Relaxed crystal structures

CsGeClF2 (P21/m), relaxed in r2SCAN+rVV10:
{"group": "P2_1/m", "cell": {"a": 5.467, "b": 6.233, "c": 7.644, "beta": 106.45}, "sites": [["Cs", "2e", 0.187, 0.25, 0.3307], ["Ge", "2e", 0.3883, 0.25, 0.8764], ["Cl", "2e", 0.816, 0.25, 0.8549], ["F", "4f", 0.2953, 0.0384, 0.7036]]}

CsBi2ClF6 (P-3m1), relaxed in r2SCAN+rVV10:
{"group": "P-3m1", "cell": {"a": 4.104, "c": 12.133}, "sites": [["Cs", "1a", 0, 0, 0], ["Cl", "1b", 0, 0, 0.5], ["Bi", "2d", "1/3", "2/3", 0.3134], ["F", "2d", "1/3", "2/3", 0.1395], ["F", "2c", 0, 0, 0.2535], ["F", "2d", "2/3", "1/3", 0.3162]]}

CsBi2ClF6 (R-3m), relaxed in r2SCAN+rVV10:
{"group": "R-3m", "cell": {"a": 4.15, "c": 39.499}, "sites": [["Cs", "3a", 0, 0, 0], ["Cl", "3b", 0, 0, 0.5], ["Bi", "6c", 0, 0, 0.4303], ["F", "6c", 0, 0, 0.3751], ["F", "6c", 0, 0, 0.0837], ["F", "6c", 0, 0, 0.2301]]}

CsBi2ClF6 (C2/m), relaxed in r2SCAN+rVV10:
{"group": "C2/m", "cell": {"a": 7.526, "b": 4.001, "c": 12.087, "beta": 92.31}, "sites": [["Cs", "2a", 0, 0, 0], ["Bi", "4i", 0.3727, 0, 0.3123], ["Cl", "2c", 0, 0, 0.5], ["F", "4i", 0.016, 0, 0.7498], ["F", "4i", 0.3262, 0, 0.1385], ["F", "4i", 0.3324, 0, 0.6873]]}

CsPb2ClF4 (R-3m), relaxed in r2SCAN+rVV10:
{"group": "R-3m", "cell": {"a": 4.246, "c": 34.888}, "sites": [["Cs", "3a", 0, 0, 0], ["Cl", "3b", 0, 0, 0.5], ["Pb", "6c", 0, 0, 0.2246], ["F", "6c", 0, 0, 0.2875], ["F", "6c", 0, 0, 0.0972]]}

CsBi2ClF6 (C2/m), relaxed in r2SCAN+rVV10:
{"group": "C2/m", "cell": {"a": 15.87, "b": 4.285, "c": 5.373, "beta": 104.81}, "sites": [["Cl", "2a", 0, 0, 0], ["Cs", "2d", 0, 0.5, 0.5], ["Bi", "4i", 0.1863, 0, 0.2133], ["F", "4i", 0.1302, 0, 0.5369], ["F", "4i", 0.7017, 0, 0.4213], ["F", "4i", 0.6854, 0, 0.9474]]}

CsBi2ClF6 (Imm2), relaxed in r2SCAN+rVV10:
{"group": "Imm2", "cell": {"a": 14.409, "b": 4.285, "c": 6.006}, "sites": [["Cl", "2a", 0, 0, 0.92], ["Cs", "2b", 0, 0.5, 0.4342], ["Bi", "4c", 0.1955, 0, 0.007], ["F", "4c", 0.144, 0, 0.3349], ["F", "4c", 0.3045, 0, 0.6336], ["F", "4c", 0.3221, 0, 0.1955]]}

CsSb2ClF6 (Imm2), relaxed in r2SCAN+rVV10:
{"group": "Imm2", "cell": {"a": 14.524, "b": 4.212, "c": 6.282}, "sites": [["Cl", "2a", 0, 0, 0.92], ["Cs", "2b", 0, 0.5, 0.4343], ["Sb", "4c", 0.192, 0, 0.0077], ["F", "4c", 0.1434, 0, 0.2972], ["F", "4c", 0.312, 0, 0.5917], ["F", "4c", 0.3136, 0, 0.1492]]}

CsSb2ClF6 (Cm), relaxed in r2SCAN+rVV10:
{"group": "Im", "cell": {"a": 4.288, "b": 14.495, "c": 6.239, "beta": 90.74}, "sites": [["Cl", "2a", 0.98, 0, 0.92], ["Cs", "2a", 0.5345, 0, 0.4311], ["Sb", "4b", 0.0045, 0.1919, 0.0089], ["F", "4b", 1.0494, 0.1429, 0.299], ["F", "4b", 1.0493, 0.3121, 0.5961], ["F", "4b", 1.03, 0.3136, 0.1518]]}

CsBi2ClF6 (Pnnm), relaxed in r2SCAN+rVV10:
{"group": "Pnnm", "cell": {"a": 14.443, "b": 5.992, "c": 4.284}, "sites": [["Cl", "2a", 0, 0, 0], ["Cs", "2d", 0, 0.5, 0.5], ["Bi", "4g", 0.196, 0.0748, 0], ["F", "4g", 0.1454, 0.4046, 0], ["F", "4g", 0.3047, 0.702, 0], ["F", "4g", 0.3223, 0.2627, 0]]}

CsBi2ClF6 (Cmcm), relaxed in r2SCAN+rVV10:
{"group": "Cmcm", "cell": {"a": 4.213, "b": 7.121, "c": 24.281}, "sites": [["Cs", "4a", 0, 0, 0], ["Cl", "4c", 0, 0.0369, 0.25], ["Bi", "8f", 0, 0.3109, 0.1557], ["F", "8f", 0, 0.3399, 0.0689], ["F", "8f", 0, 0.0199, 0.1255], ["F", "8f", 0, 0.6826, 0.1564]]}

CsBi2ClF6 (Amm2), relaxed in r2SCAN+rVV10:
{"group": "Amm2", "cell": {"a": 12.136, "b": 4.209, "c": 7.11}, "sites": [["Cs", "2a", 0, 0, 0.005], ["Cl", "2b", 0.5, 0, 0.0404], ["Bi", "4c", 0.3113, 0, 0.3163], ["F", "4c", 0.1377, 0, 0.3445], ["F", "4c", 0.251, 0, 0.0241], ["F", "4c", 0.3128, 0, 0.6867]]}

CsBi2ClF6 (Amm2), relaxed in r2SCAN+rVV10:
{"group": "Amm2", "cell": {"a": 12.11, "b": 3.996, "c": 7.52}, "sites": [["Cs", "2a", 0, 0, 0], ["Cl", "2b", 0.5, 0, 0.9661], ["Bi", "4c", 0.3113, 0, 0.3528], ["F", "4c", 0.1378, 0, 0.3182], ["F", "4c", 0.2497, 0, 0.9686], ["F", "4c", 0.3116, 0, 0.6476]]}
